Relaxed crystal structures

CsK2P (Fm-3m), relaxed in r2SCAN:
{"group": "Fm-3m", "cell": {"a": 8.117}, "sites": [["P", "4a", 0, 0, 0], ["Cs", "4b", 0.5, 0.5, 0.5], ["K", "8c", 0.25, 0.25, 0.25]]}

Cs2KP (F-43m), relaxed in r2SCAN:
{"group": "F-43m", "cell": {"a": 8.452}, "sites": [["P", "4a", 0, 0, 0], ["Cs", "4b", 0.5, 0.5, 0.5], ["K", "4c", 0.25, 0.25, 0.25], ["Cs", "4d", 0.75, 0.75, 0.75]]}

K3N (P4/mmm), relaxed in r2SCAN:
{"group": "P4/mmm", "cell": {"a": 5.753, "c": 5.349}, "sites": [["K", "1a", 0, 0, 0], ["K", "2e", 0, 0.5, 0.5], ["N", "1b", 0, 0, 0.5]]}
